Relaxed structures: amorphous SiO2/HfO2 with an oxide layer of 50% P and 50% Sr

Each slab has the added oxide between SiO2 below and HfO2 above. Learned potentials melted, quenched and relaxed it. DFT then relaxed only its middle, for up to 12 steps.

A slab (Hf24O110P4Si24Sr4), relaxed in r2SCAN:
166
Lattice="10.5 0 0 0 10.5 0 0 0 30" pbc="T T F"
O 4.412 6.795 5.453
O 7.144 5.593 5.554
O 6.762 8.245 5.592
O 9.366 8.758 5.601
O 7.743 0.365 5.787
O 1.712 7.989 5.783
O 9.973 4.476 6.035
O 1.966 5.513 5.989
Si 6.051 6.814 5.968
Si 2.872 6.86 6.173
Si 7.913 9.271 6.181
O 7.751 3.126 6.332
Si 8.308 4.665 6.358
Si 0.274 8.526 6.421
O 5.55 1.588 6.462
Si 7.18 1.645 6.662
Si 0.908 4.649 6.895
O 0.64 10.018 6.912
O 3.124 0.401 7.013
O 1.903 3.441 7.418
Si 4.538 0.977 7.58
O 5.881 6.712 7.58
O 10.245 7.582 7.62
O 8.402 5.485 7.755
O 3.268 7.054 7.751
O 7.734 9.245 7.83
Si 1.796 0.036 7.883
O 4.245 4.676 7.955
O 7.498 1.3 8.24
O 0.429 5.288 8.327
Si 4.544 6.226 8.338
Si 3.195 3.532 8.43
Si 9.655 6.299 8.405
O 5.365 10.351 8.431
O 4.045 2.17 8.538
O 1.057 1.199 8.778
Si 6.973 10.341 8.789
O 2.264 9.379 8.929
O 2.626 3.967 9.871
O 4.838 6.377 9.92
O 9.383 6.716 9.917
O 10.267 9.732 9.862
Si 0.228 0.83 10.158
Si 1.283 9.244 10.238
O 7.142 10.114 10.358
O 9.732 1.847 10.748
O 7.267 5.587 10.85
O 1.439 7.866 11.001
O 1.549 0.163 11.111
Si 5.682 5.729 11.139
Si 8.508 6.571 11.252
O 5.195 4.18 11.376
Si 2.235 4.302 11.372
O 0.651 4.151 11.604
O 7.987 7.992 11.74
O 2.693 5.774 11.85
Si 7.317 9.467 11.887
Sr 7.859 2.123 12.143
O 3.072 3.192 12.286
Si 2.201 7.258 12.302
O 9.371 5.855 12.43
O 5.763 9.227 12.436
O 5.532 6.592 12.464
O 3.487 8.236 12.528
Sr 3.391 0.361 12.722
O 5.244 2.077 12.673
P 4.612 3.45 12.677
O 8.057 10.473 12.812
Si 10.304 4.635 12.893
Si 5.004 7.954 13.147
O 9.354 3.472 13.644
O 1.278 7.264 13.584
O 4.712 4.348 13.838
O 0.843 4.59 14.172
O 1.593 10.005 14.397
O 5.011 7.918 14.717
Si 10.435 3.457 14.961
O 3.11 1.466 15.134
O 0.53 1.987 15.092
Hf 0.88 8.108 15.347
Si 1.574 0.764 15.405
O 7.821 5.327 15.751
O 10.067 6.554 15.802
O 9.677 9.244 15.78
O 5.231 2.659 15.898
Sr 5.411 5.233 16.051
P 3.881 2.251 16.345
O 9.901 4.098 16.358
P 9.121 5.539 16.45
Sr 5.173 9.505 16.49
O 2.192 7.627 16.615
O 7.527 8.042 16.591
O 7.706 0.044 16.711
O 2.978 3.44 16.739
P 8.498 9.219 16.713
O 1.466 0.244 16.873
O 3.913 1.206 17.477
O 8.974 5.894 17.955
O 8.956 9.085 18.235
O 3.628 5.701 18.363
O 6.222 5.941 18.366
O 3.66 9.105 18.423
O 1.08 5.669 18.532
O 6.509 1.994 18.556
Hf 2.336 4.076 18.644
Hf 2.34 0.274 18.728
O 1.403 2.205 18.689
Hf 2.421 7.38 18.705
O 1.129 9.07 18.671
O 6.348 9.167 18.668
Hf 7.521 0.409 18.848
Hf 7.525 7.353 18.766
O 9.252 0.614 19.812
O 3.924 3.661 19.763
O 9.315 3.816 19.852
Hf 5.069 5.603 19.972
Hf 10.225 5.582 20.028
O 3.951 0.533 20.078
Hf 5.286 2.218 20.105
Hf 10.47 2.261 20.118
O 9.089 7.343 20.112
Hf 4.91 9.147 20.121
Hf 10.317 9.089 20.081
O 3.873 7.373 20.247
O 1.178 0.325 20.532
O 1.266 4.007 20.538
O 1.128 7.394 20.514
O 6.409 7.369 20.521
O 6.471 0.358 20.594
O 6.281 3.966 20.612
O 0.009 2.156 22.18
O 5.255 2.157 22.204
O 0.008 5.655 22.18
O 5.254 5.656 22.203
O 0.007 9.155 22.18
O 5.254 9.156 22.204
O 2.537 2.149 22.389
O 7.782 2.159 22.388
O 2.536 5.651 22.387
O 7.781 5.656 22.388
O 2.537 9.152 22.39
O 7.779 9.157 22.39
Hf 1.423 0.401 22.668
Hf 6.667 0.407 22.685
Hf 1.422 3.9 22.665
Hf 6.667 3.906 22.686
Hf 1.422 7.402 22.665
Hf 6.667 7.405 22.685
Hf 4.002 2.15 23.787
Hf 9.259 2.155 23.768
Hf 4.001 5.651 23.785
Hf 9.259 5.654 23.767
Hf 4.003 9.15 23.787
Hf 9.258 9.155 23.768
O 0.05 0.405 24.136
O 0.053 3.902 24.136
O 0.052 7.406 24.134
O 2.854 0.4 24.208
O 5.297 0.404 24.16
O 8.111 0.408 24.203
O 2.854 3.901 24.203
O 5.298 3.904 24.161
O 8.113 3.907 24.204
O 2.854 7.4 24.203
O 5.298 7.402 24.16
O 8.112 7.405 24.202

A slab (Hf24O110P4Si24Sr4), relaxed in r2SCAN:
166
Lattice="10.5 0 0 0 10.5 0 0 0 30" pbc="T T F"
O 4.008 6.889 5.386
O 0.987 2.714 5.524
O 1.86 5.415 5.512
O 1.375 8.033 5.569
O 0.278 0.039 5.716
O 5.607 4.732 5.756
O 6.736 7.254 5.77
O 9.162 8.438 5.924
Si 2.464 6.873 5.982
O 5.872 1.86 6.107
Si 0.933 4.253 6.145
Si 5.41 6.345 6.08
Si 0.179 8.973 6.223
O 9.908 4.815 6.251
Si 1.073 1.298 6.375
O 6.916 9.828 6.369
O 2.594 0.757 6.596
Si 6.163 3.413 6.573
O 7.766 3.491 6.592
Si 7.649 8.38 6.561
Si 6.219 0.589 7.104
Si 8.824 4.387 7.391
O 2.664 7.051 7.602
O 1.383 4.031 7.675
O 5.21 6.527 7.678
O 4.829 0.07 7.8
O 0.377 8.959 7.821
O 0.527 1.597 7.905
Si 3.307 0.58 8.052
O 5.564 3.476 8.074
O 8.032 5.595 8.071
O 7.292 1.156 8.216
O 7.77 8.082 8.172
Si 3.836 6.4 8.529
O 9.531 3.603 8.632
O 3.392 2.081 8.674
Si 0.557 3.048 8.654
O 3.46 4.846 8.652
Si 4.21 3.451 8.938
O 2.446 10.055 9.014
Si 8.209 6.834 9.085
Si 1.09 9.195 9.204
O 9.631 6.916 9.83
Si 7.237 1.313 9.878
O 4.314 6.932 10.002
O 1.546 7.841 9.97
O 1.046 2.997 10.179
O 7.073 6.713 10.166
O 0.094 9.914 10.235
O 6.327 0.026 10.385
O 8.709 1.117 10.539
O 6.671 2.728 10.477
O 4.225 3.377 10.546
Si 5.674 6.734 10.909
Si 0.42 6.98 10.851
O 1.02 5.484 10.981
Si 9.477 10.409 11.33
Si 1.032 3.968 11.494
O 5.712 5.281 11.63
Si 6.639 9.55 11.649
O 8.261 9.315 11.674
Si 6.225 3.704 11.772
O 5.772 8.157 11.751
Si 3.682 2.666 11.948
O 3.244 1.16 12.032
Sr 2.128 9.605 12.13
O 0.332 7.766 12.217
O 2.354 3.598 12.36
O 10.193 3.654 12.388
O 7.671 3.764 12.529
O 10.316 0.244 12.638
O 5.103 2.999 12.74
O 6.193 10.42 12.942
P 8.948 4.259 13.287
O 8.998 5.748 13.282
Sr 9.825 7.834 14.345
O 2.547 8.548 14.338
Sr 0.197 1.791 14.407
Si 5.952 10.483 14.511
O 9.082 3.48 14.557
O 4.377 10.156 14.903
O 6.285 1.488 15.031
O 6.858 9.376 15.247
P 3.444 9.001 15.439
O 1.756 4.194 15.575
O 4.134 2.603 15.673
O 10.301 10.009 15.843
O 6.313 3.936 15.864
O 10.259 5.891 15.87
P 5.683 2.617 15.965
O 4.401 7.927 16.068
P 1.01 5.293 16.379
O 1.5 1.599 16.533
O 2.051 6.434 16.619
O 2.687 9.555 16.656
Hf 2.739 2.988 16.983
Hf 6.596 8.46 16.992
Hf 0.914 10.29 17.28
O 5.748 1.996 17.397
O 8.422 8.283 17.56
Hf 3.665 6.701 17.737
O 0.892 4.479 17.765
O 3.834 4.647 18.042
O 5.671 6.988 18.057
O 5.938 9.744 18.312
O 3.364 1.601 18.687
O 0.611 8.635 18.658
O 0.45 1.159 18.989
O 9.174 5.792 18.98
O 3.494 8.209 19.073
Hf 5.467 1.195 19.183
Hf 9.138 7.885 19.363
O 7.376 1.658 19.468
O 2.213 6.085 19.553
Hf 0.334 4.937 19.688
Sr 7.084 5.031 19.823
Hf 5.441 8.303 19.886
O 7.295 7.613 20.016
Hf 9.156 1.311 20.067
Hf 3.603 4.623 20.082
Hf 2.089 1.412 20.187
O 1.962 3.488 20.248
Hf 1.771 8.173 20.201
O 4.95 3.095 20.427
O 9.474 9.901 20.448
O 9.863 3.212 20.502
O 4.833 6.349 20.532
O 0.103 6.84 20.613
O 5.017 10.189 20.573
O 1.961 10.053 20.694
O 3.422 1.343 22.176
O 8.672 1.346 22.165
O 3.422 4.842 22.176
O 8.676 4.848 22.162
O 3.418 8.35 22.177
O 8.672 8.357 22.162
O 0.704 1.347 22.367
O 5.95 1.344 22.37
O 0.704 4.844 22.364
O 5.95 4.847 22.362
O 0.701 8.348 22.369
O 5.948 8.347 22.363
Hf 10.089 3.095 22.647
Hf 10.091 6.596 22.645
Hf 10.087 10.099 22.65
Hf 4.836 3.095 22.656
Hf 4.835 6.596 22.657
Hf 4.833 10.096 22.659
Hf 7.426 4.847 23.747
Hf 7.425 8.347 23.748
Hf 2.173 1.343 23.762
Hf 7.427 1.345 23.753
Hf 2.172 4.841 23.76
Hf 2.171 8.345 23.763
O 3.47 3.091 24.132
O 8.72 3.097 24.118
O 3.47 6.594 24.132
O 8.723 6.599 24.115
O 3.469 10.095 24.138
O 8.721 10.099 24.125
O 1.025 3.096 24.183
O 6.28 3.099 24.178
O 1.028 6.593 24.178
O 6.282 6.598 24.176
O 1.026 10.097 24.183
O 6.279 10.094 24.181

A slab (Hf24O110P4Si24Sr4), relaxed in r2SCAN:
166
Lattice="10.5 0 0 0 10.5 0 0 0 30" pbc="T T F"
O 7.545 0.778 5.324
O 10.329 0.141 5.44
O 1.851 8.677 5.551
O 4.796 1.503 5.668
O 2.276 0.732 5.817
O 6.737 3.185 5.836
O 2.401 5.958 5.769
O 8.548 8.969 6.047
Si 8.825 0.057 6.052
Si 6.364 1.635 6.081
O 4.416 7.71 6.053
Si 1.202 10.078 6.145
O 6.147 5.694 6.247
Si 2.773 7.508 6.205
O 2.776 3.269 6.328
Si 3.366 1.736 6.434
Si 2.027 4.667 6.737
O 0.393 4.509 6.784
Si 6.69 4.343 6.948
O 9.346 6.672 6.988
Si 5.548 6.995 7.009
Si 8.456 7.984 7.313
O 8.212 4.478 7.491
O 6.854 7.806 7.521
O 8.913 0.657 7.584
Si 9.656 5.201 7.599
O 6.475 1.238 7.663
O 0.888 9.844 7.735
O 2.497 7.604 7.804
O 3.584 1.217 7.95
O 5.593 3.934 8.09
O 2.55 5.073 8.225
O 4.798 6.534 8.369
Si 7.773 1.135 8.646
O 9.142 8.653 8.617
Si 3.217 6.475 8.715
Si 0.05 9.358 9.038
O 10.115 5.268 9.147
O 8.242 2.529 9.335
Si 3.909 1.06 9.502
Si 5.292 3.69 9.666
O 7.424 0.177 9.902
O 5.114 2.086 9.9
O 0.826 8.247 9.947
O 4.374 10.083 10.037
O 10.292 0.074 10.092
O 3.057 6.815 10.245
O 2.55 1.412 10.316
O 3.928 4.271 10.287
O 6.601 4.31 10.416
Si 7.844 3.311 10.718
Si 10.363 5.032 10.728
O 1.358 4.485 11.04
O 9.164 4.066 11.272
Si 7.344 0.612 11.475
O 10.183 6.442 11.523
Si 0.564 7.809 11.497
Si 2.899 4.292 11.56
Si 4.598 9.795 11.64
Si 10.216 0.026 11.735
O 7.185 2.217 11.707
Si 3.311 7.067 11.813
Si 2.42 1.382 11.952
O 4.442 8.218 11.99
O 6.037 10.398 12.093
O 8.744 0.406 12.223
O 10.312 9 12.242
O 0.895 0.986 12.305
O 3.51 0.245 12.426
O 2.934 2.882 12.377
O 3.461 5.565 12.434
O 1.918 7.651 12.351
O 7.255 8.364 13.683
O 6.442 3.963 14.103
Sr 8.186 6.236 14.238
Sr 5.17 1.65 14.276
O 2.814 1.449 14.854
O 10.393 5.252 15.021
P 7.034 9.082 15.002
O 5.796 9.955 15.074
O 3.052 3.886 15.442
O 8.29 9.883 15.461
P 6.508 4.053 15.628
O 0.815 2.768 15.7
P 2.335 2.547 15.791
O 9.894 7.502 15.848
O 1.828 6.709 15.927
O 7.98 4.429 15.983
O 5.64 5.287 16.061
P 0.337 6.303 16.058
O 7.047 7.916 16.11
O 6.007 2.775 16.274
Hf 3.606 5.615 16.494
Hf 9.827 3.696 16.703
O 4.348 7.398 16.844
O 8.947 2.022 17.053
Sr 2.516 8.993 17.147
O 2.67 2.187 17.241
Hf 8.917 8.929 17.202
O 0.154 5.614 17.422
Hf 6.139 7.028 17.893
O 0.18 9.055 17.979
Sr 6.034 1.359 18.32
O 3.647 5.104 18.296
O 7.017 5.356 18.432
O 8.135 10.434 18.443
O 7.809 7.97 18.545
O 3.924 10.494 18.548
O 10.262 3.498 18.719
O 0.746 0.834 18.973
Hf 9.343 1.598 18.965
Hf 2.678 1.564 19.203
O 4.439 2.624 19.549
O 5.357 7.914 19.484
O 2.331 8.46 19.615
O 7.734 2.665 19.653
Hf 7.53 4.533 20.132
Hf 0.64 9.449 20.051
O 2.051 3.189 20.233
Hf 3.909 4.395 20.186
Hf 0.656 4.614 20.238
Hf 4.127 9.313 20.198
Hf 7.833 9.314 20.221
O 9.531 8.348 20.452
O 5.924 10.405 20.601
O 9.235 0.361 20.681
O 5.711 5.218 20.721
O 9.305 5.334 20.672
O 2.267 5.67 20.679
O 2.452 0.249 20.757
O 0.561 4.271 22.338
O 4.063 4.27 22.336
O 7.565 4.272 22.334
O 0.555 9.522 22.331
O 4.064 9.521 22.331
O 7.574 9.522 22.331
O 0.562 1.549 22.525
O 4.063 1.546 22.527
O 7.565 1.549 22.522
O 0.56 6.797 22.527
O 4.061 6.795 22.528
O 7.562 6.798 22.523
Hf 2.31 0.435 22.814
Hf 5.815 0.433 22.812
Hf 9.313 0.43 22.816
Hf 2.309 5.681 22.821
Hf 5.812 5.682 22.818
Hf 9.31 5.68 22.819
Hf 0.562 3.015 23.92
Hf 4.063 3.017 23.918
Hf 7.565 3.016 23.916
Hf 0.559 8.269 23.915
Hf 4.062 8.268 23.914
Hf 7.564 8.268 23.914
O 2.312 1.869 24.342
O 5.814 1.868 24.341
O 9.312 1.865 24.343
O 2.312 4.311 24.294
O 5.814 4.31 24.289
O 9.308 4.308 24.292
O 2.311 7.122 24.343
O 5.812 7.12 24.341
O 9.309 7.116 24.343
O 2.308 9.561 24.282
O 5.815 9.561 24.282
O 9.313 9.56 24.294

A slab (Hf24O110P4Si24Sr4), relaxed in r2SCAN:
166
Lattice="10.5 0 0 0 10.5 0 0 0 30" pbc="T T F"
O 3.939 5.173 5.389
O 6.318 6.711 5.366
O 8.316 8.392 5.544
O 1.421 1.264 5.62
O 9.181 1.003 5.686
O 1.202 4.577 5.684
O 3.978 0.631 5.821
O 0.269 9.429 5.821
O 8.992 4.563 5.882
O 10.44 6.802 5.892
O 5.67 9.144 5.853
O 6.534 1.057 6.045
Si 5.37 5.598 6.058
Si 6.825 8.054 6.127
Si 0.126 0.5 6.203
O 6.305 4.277 6.214
Si 2.709 4.539 6.277
Si 9.786 8.22 6.251
Si 10.389 5.257 6.365
Si 5.329 0.082 6.495
Si 2.78 1.459 6.489
O 3.137 3.019 6.574
Si 7.97 1.132 6.767
Si 7.769 4.099 6.872
O 8.038 2.604 7.403
O 4.993 6.322 7.458
O 2.613 5.385 7.661
O 0.086 0.824 7.816
O 7.034 8.044 7.756
O 9.595 8.329 7.866
O 8.042 10.459 7.879
O 2.591 0.856 7.99
O 10.423 5.112 7.999
O 5.168 0.045 8.118
O 7.86 4.992 8.222
Si 8.206 8.943 8.445
Si 3.793 6.082 8.501
Si 1.27 0.757 8.917
Si 9.235 4.966 9.091
O 3.298 7.435 9.229
O 4.394 5.066 9.601
Si 5.103 0.259 9.717
O 1.149 9.862 9.722
O 1.305 1.923 10.032
O 9.429 3.623 9.982
O 8.164 8.878 10.037
O 6.612 0.562 10.235
O 9.1 6.183 10.155
O 4.323 1.603 10.255
O 4.521 9.406 10.45
Si 3.655 8.039 10.703
Si 5.069 5.372 11.034
O 6.651 5.643 11.021
Si 1.103 9.498 11.306
Si 8.157 5.993 11.477
O 4.398 6.811 11.514
O 2.307 8.431 11.532
Si 9.27 3.308 11.578
Si 8.55 8.86 11.606
Si 7.066 0.968 11.734
Si 1.443 1.906 11.658
O 8.178 2.129 11.735
Si 4.44 2.382 11.715
O 10.161 8.939 11.749
O 4.866 3.956 11.811
O 1.31 0.363 12.162
O 2.885 2.398 12.2
O 0.206 2.823 12.189
O 8.137 7.42 12.25
O 8.758 4.698 12.261
O 7.76 10.101 12.335
O 5.681 1.532 12.466
O 3.995 2.503 14.885
O 8.518 2.412 15.006
O 9.272 4.916 15.084
O 3.218 4.969 15.137
P 3.184 3.519 15.659
P 8.449 3.801 15.677
Sr 6.08 1.716 15.857
O 1.711 3.149 15.917
O 6.954 4.12 15.895
O 6.476 9.602 16.049
O 1.231 8.207 16.063
Sr 0.856 5.579 16.157
Sr 0.001 1.476 16.339
Sr 5.268 5.79 16.377
O 9.122 3.512 17.091
O 3.93 3.646 17.062
O 3.421 7.464 17.087
O 7.971 7.779 17.144
P 2.271 8.525 17.08
P 7.501 9.259 17.076
O 2.767 9.994 17.145
O 8.67 10.297 17.085
O 1.725 8.276 18.557
O 6.958 9.501 18.553
O 4.812 1.774 18.801
O 2.266 1.93 18.788
O 7.504 1.914 18.837
O 2.248 5.321 18.788
O 7.514 5.303 18.79
O 10.069 5.481 18.761
O 10.053 1.744 18.854
O 4.794 5.487 18.851
Hf 3.484 0.247 19.035
Hf 8.723 6.997 19.019
Hf 3.445 3.611 19.086
Hf 8.679 3.614 19.103
O 4.4 8.87 19.098
O 9.648 8.864 19.088
Hf 8.666 0.22 19.266
Hf 3.416 7.02 19.261
O 7.185 7.293 20.301
O 1.938 10.448 20.314
Hf 0.896 1.843 20.36
Hf 6.111 1.898 20.387
Hf 0.859 5.337 20.368
Hf 6.137 5.394 20.362
Hf 0.694 8.782 20.399
Hf 5.949 8.958 20.404
O 1.984 3.604 20.613
O 7.229 3.644 20.633
O 7.229 0.123 20.72
O 4.708 3.627 20.749
O 9.961 3.619 20.746
O 1.973 7.103 20.702
O 4.666 0.203 20.835
O 9.911 7.028 20.823
O 9.988 0.145 20.882
O 4.736 7.084 20.882
O 0.597 1.859 22.503
O 5.848 1.86 22.505
O 0.598 5.369 22.501
O 5.848 5.365 22.505
O 0.599 8.867 22.502
O 5.848 8.866 22.505
O 3.32 1.87 22.699
O 8.57 1.871 22.698
O 3.321 5.369 22.7
O 8.569 5.369 22.697
O 3.32 8.868 22.698
O 8.572 8.868 22.698
Hf 4.436 0.119 22.988
Hf 9.686 0.119 22.986
Hf 4.435 3.62 22.991
Hf 9.683 3.621 22.988
Hf 4.435 7.12 22.988
Hf 9.686 7.119 22.986
Hf 1.85 1.866 24.087
Hf 7.1 1.867 24.089
Hf 1.849 5.368 24.087
Hf 7.1 5.368 24.089
Hf 1.85 8.867 24.087
Hf 7.102 8.867 24.088
O 0.556 0.119 24.459
O 2.997 0.118 24.512
O 5.808 0.119 24.461
O 8.248 0.118 24.511
O 0.557 3.62 24.457
O 2.997 3.618 24.515
O 5.807 3.618 24.463
O 8.248 3.62 24.515
O 0.556 7.12 24.459
O 2.997 7.118 24.513
O 5.807 7.122 24.461
O 8.249 7.117 24.513

A slab (Hf24O110P4Si24Sr4), relaxed in r2SCAN:
166
Lattice="10.5 0 0 0 10.5 0 0 0 30" pbc="T T F"
O 1.486 5.811 5.271
O 2.027 2.975 5.527
O 1.448 0.438 5.565
O 0.643 8.482 5.628
O 9.312 0.175 5.946
O 3.98 1.221 5.942
O 10.128 4.132 6.024
Si 1.259 4.335 5.984
O 6.756 0.891 6.108
Si 1.515 7.2 6.18
O 5.111 9.277 6.189
Si 0.287 9.986 6.187
Si 2.407 1.551 6.261
O 3.102 7.544 6.394
Si 5.26 0.381 6.513
Si 8.188 0.898 6.92
Si 4.492 8.036 7.072
O 8.543 2.497 7.247
O 7.865 5.227 7.201
Si 9.067 4.085 7.279
O 5.612 6.841 7.268
O 1.867 4.511 7.488
O 0.76 6.857 7.586
O 0.387 9.993 7.81
O 2.063 1.444 7.891
O 5.217 0.581 8.114
Si 6.961 6.324 8.066
O 8.077 10.421 8.265
Si 0.943 5.465 8.408
O 10.018 4.666 8.53
O 7.754 7.709 8.499
O 4.125 8.691 8.529
Si 0.948 0.635 8.811
Si 7.733 9.16 9.228
Si 4.861 9.972 9.222
O 10.242 1.575 9.41
O 6.707 5.538 9.463
O 8.225 3.32 9.711
O 1.551 5.84 9.818
O 6.256 9.386 9.793
O 1.593 10.397 10.084
Si 9.6 2.679 10.42
Si 7.342 4.474 10.493
O 8.716 9.156 10.506
O 4.167 0.032 10.551
O 0.419 3.548 10.896
Si 1.198 6.643 11.165
O 2.092 7.989 11.155
O 10.155 7.138 11.304
O 6.092 4.022 11.436
Si 1.628 9.521 11.431
O 8.44 4.947 11.618
Si 9.463 8.535 11.786
O 8.92 2.34 11.892
O 0.194 9.536 12.17
Si 4.235 10.323 12.168
Si 1.033 4.03 12.342
O 1.54 5.577 12.328
O 2.331 3.099 12.626
O 5.125 9.072 12.631
O 2.65 10.046 12.571
Si 8.759 3.757 12.739
O 4.426 1.298 12.801
Si 6.046 4.447 13.028
O 8.573 8.414 13.12
O 10.232 4.025 13.349
O 5.842 6.011 13.303
Si 3.631 2.558 13.434
O 4.833 3.603 13.682
O 7.455 3.844 13.701
Hf 5.438 7.794 14.17
O 3.447 7.303 14.637
Si 8.668 8.441 14.769
O 3.08 2.186 14.917
Sr 2.017 9.353 15.099
O 4.954 9.624 15.125
O 7.24 7.738 15.204
O 0.93 1.048 15.404
O 9.981 7.755 15.424
O 8.677 9.909 15.491
O 0.996 3.606 15.596
O 3.613 4.952 15.558
P 1.68 2.292 15.77
P 3.594 6.39 15.931
O 5.045 6.871 16.348
Sr 4.878 3.29 16.555
P 4.951 10.011 16.612
Sr 0.104 5.585 16.708
O 5.203 0.984 16.843
O 2.462 6.667 16.917
O 3.605 9.544 17.145
O 2.336 2.237 17.175
Hf 9.663 9.563 17.2
O 7.564 5.49 17.25
O 6.144 9.309 17.318
O 1.069 9.486 17.277
O 7.172 3.069 17.503
Hf 6.88 7.403 17.52
O 8.71 8.092 18.144
P 7.62 4.302 18.253
O 9.38 0.495 18.539
Sr 7.041 0.863 18.552
O 9.099 4.237 18.673
O 1.161 4.392 18.836
O 3.779 4.188 18.893
Hf 2.239 9.254 18.863
O 0.905 7.412 18.994
Hf 2.33 2.665 19.14
O 3.505 7.696 19.143
O 2.982 0.694 19.211
O 6.213 7.108 19.271
O 6.713 4.556 19.467
Hf 2.354 5.976 19.455
O 5.719 2.151 20.032
O 5.782 9.768 20.08
O 0.796 9.647 20.243
O 0.761 2.305 20.28
Hf 9.967 0.68 20.488
Hf 5.033 4.001 20.473
Hf 10.161 4.212 20.466
Hf 10.04 7.694 20.496
Hf 4.939 7.948 20.5
Hf 4.471 0.658 20.579
O 1.032 5.818 20.932
O 3.906 5.888 20.924
O 8.971 5.996 20.892
O 8.872 2.46 20.974
O 3.459 2.607 20.978
O 3.458 9.377 21.046
O 8.877 9.39 20.976
O 4.795 0.689 22.62
O 10.042 0.699 22.609
O 4.799 4.192 22.618
O 10.044 4.196 22.612
O 4.8 7.684 22.623
O 10.047 7.693 22.613
O 2.269 0.684 22.805
O 7.515 0.699 22.812
O 2.269 4.184 22.806
O 7.517 4.201 22.817
O 2.273 7.683 22.811
O 7.517 7.696 22.816
Hf 3.385 2.436 23.098
Hf 8.631 2.449 23.097
Hf 3.387 5.932 23.101
Hf 8.633 5.948 23.101
Hf 3.385 9.435 23.103
Hf 8.63 9.448 23.096
Hf 0.795 0.687 24.192
Hf 6.047 0.694 24.206
Hf 0.796 4.185 24.196
Hf 6.046 4.194 24.208
Hf 0.797 7.685 24.197
Hf 6.048 7.692 24.21
O 1.944 2.433 24.619
O 4.752 2.444 24.575
O 7.195 2.446 24.628
O 10.003 2.444 24.569
O 1.942 5.932 24.62
O 4.749 5.936 24.583
O 7.195 5.948 24.634
O 10.001 5.942 24.574
O 1.94 9.434 24.62
O 4.749 9.441 24.582
O 7.192 9.446 24.625
O 10 9.448 24.567
